Relaxed structures: Cd0.25Zn0.75O/Mg0.3125Cd0.1875Zn0.5O on In0.3125Ga0.6875N(0001)

Each layer is strained to the substrate's lattice, and an alloy is one quasirandom cell.

Bulk Mg0.3125Cd0.1875Zn0.5O, strained in its (0001) plane (3 Cd, 5 Mg, 16 O and 8 Zn atoms), relaxed in r2SCAN+rVV10:
32
Lattice="6.59 0 0 -3.295 5.7071 0 0 0 10.5799" pbc="T T T"
O 0.137 3.73 0.55
O 1.636 1.067 0.627
O 4.965 0.939 0.714
O 3.2 3.738 0.882
Zn 3.297 1.845 1.343
Mg 0.01 1.917 1.277
Cd -1.56 4.763 1.394
Zn 1.609 4.76 1.355
O 0.004 1.92 3.257
O 1.608 4.747 3.341
O 3.284 1.878 3.355
O -1.635 4.74 3.571
Zn 4.97 0.956 3.904
Zn 3.254 3.792 3.942
Zn 1.611 0.978 3.972
Zn 0.023 3.756 4.03
O 1.506 0.915 5.924
O 5.084 0.898 5.861
O 3.279 3.931 5.923
O 0.012 3.783 6.003
Mg -1.64 4.765 6.491
Mg 1.639 4.779 6.519
Mg -0.012 1.905 6.604
Cd 3.308 1.882 6.577
O -1.535 4.835 8.485
O 1.545 4.866 8.484
O -0.044 1.886 8.599
O 3.305 1.78 8.752
Zn 0.023 3.814 9.148
Zn 1.611 0.958 9.227
Mg 4.942 0.932 9.304
Cd 3.284 3.862 9.285

A superlattice of the two layers (10 Cd, 6 Mg, 48 O and 32 Zn atoms), relaxed in r2SCAN:
96
Lattice="6.59 0 0 -3.295 5.7071 0 0 0 32.0729" pbc="T T T"
O 1.77 0.936 0.622
O 4.812 0.911 0.595
O 3.278 3.792 0.693
O 0.013 3.948 0.666
Zn -1.666 4.789 1.238
Zn 1.663 4.789 1.302
Cd -0.012 1.901 1.355
Zn 3.295 1.909 1.359
O -1.736 4.86 3.219
O 1.752 4.845 3.279
O 3.294 1.9 3.377
O 0.027 1.83 3.512
Zn 3.323 3.835 3.894
Zn 4.949 0.965 4.009
Zn 1.659 0.933 4.051
Cd -0.018 3.895 4.128
O 3.471 3.886 5.858
O 5.073 1.004 5.968
O 1.56 0.871 6.054
O -0.072 3.746 6.316
Zn 0.022 1.86 6.799
Cd 3.308 1.933 6.765
Zn -1.657 4.764 6.81
Cd 1.762 4.753 6.855
O -0.012 1.879 8.83
O -1.692 4.745 8.809
O 3.285 1.918 8.954
O 1.651 4.74 9.034
Zn 1.64 0.929 9.459
Zn 4.931 0.959 9.505
Zn -0.046 3.796 9.452
Zn 3.309 3.799 9.572
O 1.746 0.888 11.424
O -0.037 3.93 11.443
O 4.815 0.91 11.455
O 3.29 3.792 11.55
Zn 3.275 1.89 12.148
Zn -1.673 4.774 12.136
Zn 1.636 4.768 12.076
Cd -0.007 1.895 12.197
O -1.792 4.849 14.113
O 1.744 4.857 14.057
O 3.289 1.895 14.157
O -0.031 1.788 14.366
Zn 1.669 0.967 14.849
Zn 3.25 3.802 14.752
Zn 4.887 0.933 14.886
Cd -0.006 3.886 14.863
O 3.152 3.715 16.731
O 1.652 1.053 16.818
O 4.928 0.931 16.891
O 0.097 3.729 17.024
Mg 0.001 1.862 17.48
Zn 3.287 1.892 17.499
Zn 1.664 4.746 17.536
Cd -1.718 4.738 17.576
O 0.017 1.862 19.454
O 3.304 1.89 19.51
O 1.674 4.722 19.521
O -1.624 4.717 19.752
Zn 4.971 0.93 20.101
Zn 1.642 0.957 20.154
Zn 0.052 3.729 20.159
Zn 3.285 3.77 20.202
O 1.53 0.901 22.103
O 5.089 0.876 22.054
O 0.027 3.766 22.15
O 3.294 3.92 22.161
Mg -1.609 4.756 22.678
Mg 1.633 4.759 22.719
Mg 0.004 1.892 22.768
Cd 3.323 1.859 22.8
O -1.51 4.839 24.665
O 1.536 4.866 24.674
O -0.037 1.884 24.763
O 3.316 1.773 24.965
Zn 1.611 0.958 25.425
Zn 0.028 3.802 25.362
Cd 3.296 3.872 25.439
Mg 4.961 0.929 25.492
O 0.129 3.713 27.346
O 1.618 1.067 27.402
O 4.981 0.939 27.478
O 3.19 3.742 27.605
Mg 0.009 1.908 28.104
Zn 3.3 1.851 28.069
Zn 1.615 4.76 28.127
Cd -1.581 4.757 28.159
O -0.011 1.92 30.097
O 3.281 1.898 30.067
O 1.623 4.755 30.112
O -1.677 4.751 30.333
Zn 1.65 0.987 30.745
Zn 4.915 0.958 30.703
Zn 0.006 3.807 30.783
Zn 3.243 3.772 30.76

A superlattice of the two layers (11 Cd, 8 Mg, 48 O and 29 Zn atoms), relaxed in r2SCAN:
96
Lattice="6.59 0 0 -3.295 5.7071 0 0 0 32.0729" pbc="T T T"
O -1.748 4.835 0.498
O 0.004 1.794 0.566
O 1.726 4.817 0.58
O 3.268 1.887 0.94
Zn 1.571 0.905 1.349
Zn 4.99 0.941 1.3
Zn 3.309 3.861 1.251
Cd -0.042 3.811 1.379
O 5.123 1.03 3.246
O 3.467 3.932 3.197
O 1.528 0.891 3.342
O -0.076 3.762 3.567
Cd 3.315 1.933 3.973
Zn 0.027 1.895 4.126
Zn -1.644 4.792 4.104
Cd 1.737 4.786 4.138
O -0.006 1.905 6.131
O -1.674 4.769 6.092
O 3.3 1.939 6.183
O 1.668 4.768 6.311
Zn 1.663 0.959 6.716
Zn -0.028 3.826 6.722
Zn 4.924 0.983 6.786
Zn 3.322 3.811 6.831
O 1.78 0.904 8.671
O 4.827 0.925 8.741
O -0.011 3.954 8.695
O 3.305 3.798 8.811
Zn 1.652 4.775 9.349
Cd 0.03 1.919 9.417
Zn 3.285 1.903 9.438
Zn -1.65 4.788 9.369
O 1.752 4.829 11.334
O -1.738 4.851 11.329
O 3.282 1.894 11.449
O 0.027 1.812 11.575
Zn 3.313 3.821 11.979
Zn 1.661 0.932 12.138
Zn 4.94 0.953 12.053
Cd -0.005 3.877 12.19
O 3.445 3.86 13.949
O 5.044 0.996 14.015
O 1.565 0.866 14.129
O -0.085 3.74 14.366
Zn 0.005 1.851 14.819
Cd 3.305 1.916 14.886
Zn -1.669 4.751 14.866
Cd 1.736 4.752 14.92
O -0.019 1.875 16.825
O -1.681 4.733 16.862
O 3.278 1.893 17.087
O 1.623 4.728 17.098
Zn 1.586 0.915 17.515
Zn -0.058 3.755 17.522
Zn 4.971 0.951 17.559
Zn 3.307 3.814 17.605
O 1.49 0.865 19.466
O 5.079 0.894 19.499
O -0.026 3.774 19.522
O 3.307 3.942 19.558
Cd 3.272 1.866 20.14
Mg -1.625 4.759 20.143
Mg 1.614 4.755 20.066
Mg -0.003 1.901 20.161
O 1.531 4.852 22.03
O -0.028 1.881 22.148
O -1.523 4.832 22.101
O 3.31 1.775 22.313
Zn 0.035 3.797 22.74
Mg 4.952 0.922 22.838
Zn 1.618 0.964 22.816
Cd 3.27 3.858 22.844
O 0.144 3.708 24.71
O 4.979 0.93 24.828
O 1.636 1.063 24.786
O 3.202 3.734 25.014
Mg 0.011 1.9 25.441
Zn 3.314 1.84 25.471
Cd -1.556 4.751 25.536
Zn 1.614 4.76 25.499
O -0.011 1.911 27.413
O 3.288 1.865 27.47
O 1.603 4.742 27.477
O -1.642 4.729 27.71
Zn 4.951 0.943 28.07
Zn 1.62 0.974 28.092
Zn 3.245 3.769 28.076
Zn 0.021 3.757 28.178
O 1.525 0.913 30.034
O 5.044 0.886 30.025
O 3.255 3.898 30.039
O 0.002 3.789 30.156
Mg -1.677 4.76 30.595
Mg -0.011 1.886 30.689
Mg 1.643 4.76 30.686
Cd 3.286 1.88 30.809
